Relaxed structures: Bi(0001) on Mo2N(001) (anti-anatase structure)

The metal film is strained to fit the substrate, and the learned potential PET-MAD placed it. DFT then relaxed the substrate's upper half and the film's two nearest planes, with the rest of the film rigid.

The substrate's slab alone (84 Mo and 42 N atoms), relaxed in r2SCAN+rVV10:
126
Lattice="4.2477 0 0 0 29.7342 0 0 0 34.3106" pbc="T T F"
N 4.247 2.123 5.5
N 4.247 6.371 5.5
N 4.247 10.618 5.5
N 4.247 14.866 5.5
N 4.247 19.114 5.5
N 4.247 23.362 5.5
N 4.247 27.609 5.5
Mo 0.012 0.001 5.77
Mo 0.012 4.249 5.77
Mo 0.012 8.496 5.77
Mo 0.012 12.744 5.77
Mo 0.012 16.992 5.77
Mo 0.012 21.24 5.77
Mo 0.012 25.487 5.77
Mo 2.123 2.125 5.861
Mo 2.123 6.373 5.861
Mo 2.123 10.621 5.861
Mo 2.123 14.868 5.861
Mo 2.123 19.116 5.861
Mo 2.123 23.364 5.861
Mo 2.123 27.612 5.861
Mo 2.127 -0.002 7.546
Mo 2.127 4.246 7.546
Mo 2.127 8.494 7.546
Mo 2.127 12.741 7.546
Mo 2.127 16.989 7.546
Mo 2.127 21.237 7.546
Mo 2.127 25.485 7.546
Mo 4.241 2.123 7.66
Mo 4.241 6.371 7.66
Mo 4.241 10.619 7.66
Mo 4.241 14.867 7.66
Mo 4.241 19.114 7.66
Mo 4.241 23.362 7.66
Mo 4.241 27.61 7.66
N 4.247 -0.001 7.765
N 4.247 4.247 7.765
N 4.247 8.495 7.765
N 4.247 12.742 7.765
N 4.247 16.99 7.765
N 4.247 21.238 7.765
N 4.247 25.486 7.765
Mo 2.124 2.124 9.612
Mo 2.124 6.372 9.612
Mo 2.124 10.619 9.612
Mo 2.124 14.867 9.612
Mo 2.124 19.115 9.612
Mo 2.124 23.363 9.612
Mo 2.124 27.61 9.612
N 2.124 0 9.722
N 2.124 4.248 9.722
N 2.124 8.495 9.722
N 2.124 12.743 9.722
N 2.124 16.991 9.722
N 2.124 21.239 9.722
N 2.124 25.486 9.722
Mo 0 0 9.832
Mo 0 4.248 9.832
Mo 0 8.495 9.832
Mo 0 12.743 9.832
Mo 0 16.991 9.832
Mo 0 21.239 9.832
Mo 0 25.486 9.832
Mo 4.243 2.125 11.477
Mo 4.243 6.372 11.477
Mo 4.243 10.62 11.477
Mo 4.243 14.868 11.477
Mo 4.243 19.116 11.477
Mo 4.243 23.363 11.477
Mo 4.243 27.611 11.477
N 2.122 2.121 11.72
N 2.122 6.368 11.72
N 2.122 10.616 11.72
N 2.122 14.864 11.72
N 2.122 19.111 11.72
N 2.122 23.359 11.72
N 2.122 27.607 11.72
Mo 2.117 4.245 11.779
Mo 2.117 8.492 11.779
Mo 2.117 12.74 11.779
Mo 2.117 16.988 11.779
Mo 2.117 21.235 11.779
Mo 2.117 25.483 11.779
Mo 2.117 29.731 11.779
N 4.231 2.121 13.579
N 4.231 6.369 13.579
N 4.231 10.617 13.579
N 4.231 14.864 13.579
N 4.231 19.112 13.579
N 4.231 23.36 13.579
N 4.231 27.608 13.579
Mo 4.242 4.244 13.72
Mo 4.242 8.492 13.719
Mo 4.242 12.74 13.719
Mo 4.242 16.987 13.719
Mo 4.242 21.235 13.719
Mo 4.242 25.483 13.719
Mo 4.242 29.731 13.72
Mo 2.114 2.116 13.856
Mo 2.114 6.363 13.856
Mo 2.114 10.611 13.856
Mo 2.114 14.859 13.856
Mo 2.114 19.107 13.856
Mo 2.114 23.355 13.856
Mo 2.114 27.602 13.856
Mo 2.112 0.01 15.51
Mo 2.112 4.26 15.51
Mo 2.112 8.508 15.51
Mo 2.112 12.755 15.509
Mo 2.112 17.001 15.509
Mo 2.112 21.247 15.51
Mo 2.112 25.495 15.51
Mo 0.008 2.12 15.594
Mo 0.008 6.367 15.594
Mo 0.009 10.615 15.593
Mo 0.008 14.863 15.593
Mo 0.008 19.111 15.593
Mo 0.009 23.359 15.593
Mo 0.009 27.607 15.594
N 4.23 4.24 15.875
N 4.23 8.488 15.875
N 4.23 12.736 15.875
N 4.23 16.984 15.875
N 4.23 21.233 15.875
N 4.23 25.48 15.875
N 4.23 29.727 15.875

The strained film alone (48 Bi atoms), relaxed in r2SCAN+rVV10:
48
Lattice="4.2477 0 0 0 29.7342 0 0 0 34.3106" pbc="T T F"
Bi 2.605 1.433 17.61
Bi 0.482 5.149 17.61
Bi 2.605 8.866 17.609
Bi 0.481 12.583 17.61
Bi 2.605 16.3 17.61
Bi 0.481 20.017 17.61
Bi 2.605 23.733 17.61
Bi 0.481 27.45 17.61
Bi 0.481 2.683 19.333
Bi 2.605 6.4 19.332
Bi 0.481 10.116 19.332
Bi 2.605 13.833 19.332
Bi 0.481 17.55 19.332
Bi 2.605 21.267 19.332
Bi 0.481 24.983 19.332
Bi 2.605 28.7 19.332
Bi 0.49 0.258 22.179
Bi 2.614 3.975 22.179
Bi 0.49 7.692 22.179
Bi 2.614 11.408 22.179
Bi 0.49 15.125 22.179
Bi 2.614 18.842 22.179
Bi 0.49 22.559 22.179
Bi 2.614 26.275 22.179
Bi 2.614 1.497 23.792
Bi 0.49 5.214 23.792
Bi 2.614 8.93 23.792
Bi 0.49 12.647 23.792
Bi 2.614 16.364 23.792
Bi 0.49 20.081 23.792
Bi 2.614 23.798 23.792
Bi 0.49 27.514 23.792
Bi 0.49 2.736 26.191
Bi 2.614 6.453 26.191
Bi 0.49 10.169 26.191
Bi 2.614 13.886 26.191
Bi 0.49 17.603 26.191
Bi 2.614 21.32 26.191
Bi 0.49 25.036 26.191
Bi 2.614 28.753 26.191
Bi 0.49 0.258 27.803
Bi 2.614 3.975 27.803
Bi 0.49 7.692 27.803
Bi 2.614 11.408 27.803
Bi 0.49 15.125 27.803
Bi 2.614 18.842 27.803
Bi 0.49 22.559 27.803
Bi 2.614 26.275 27.803
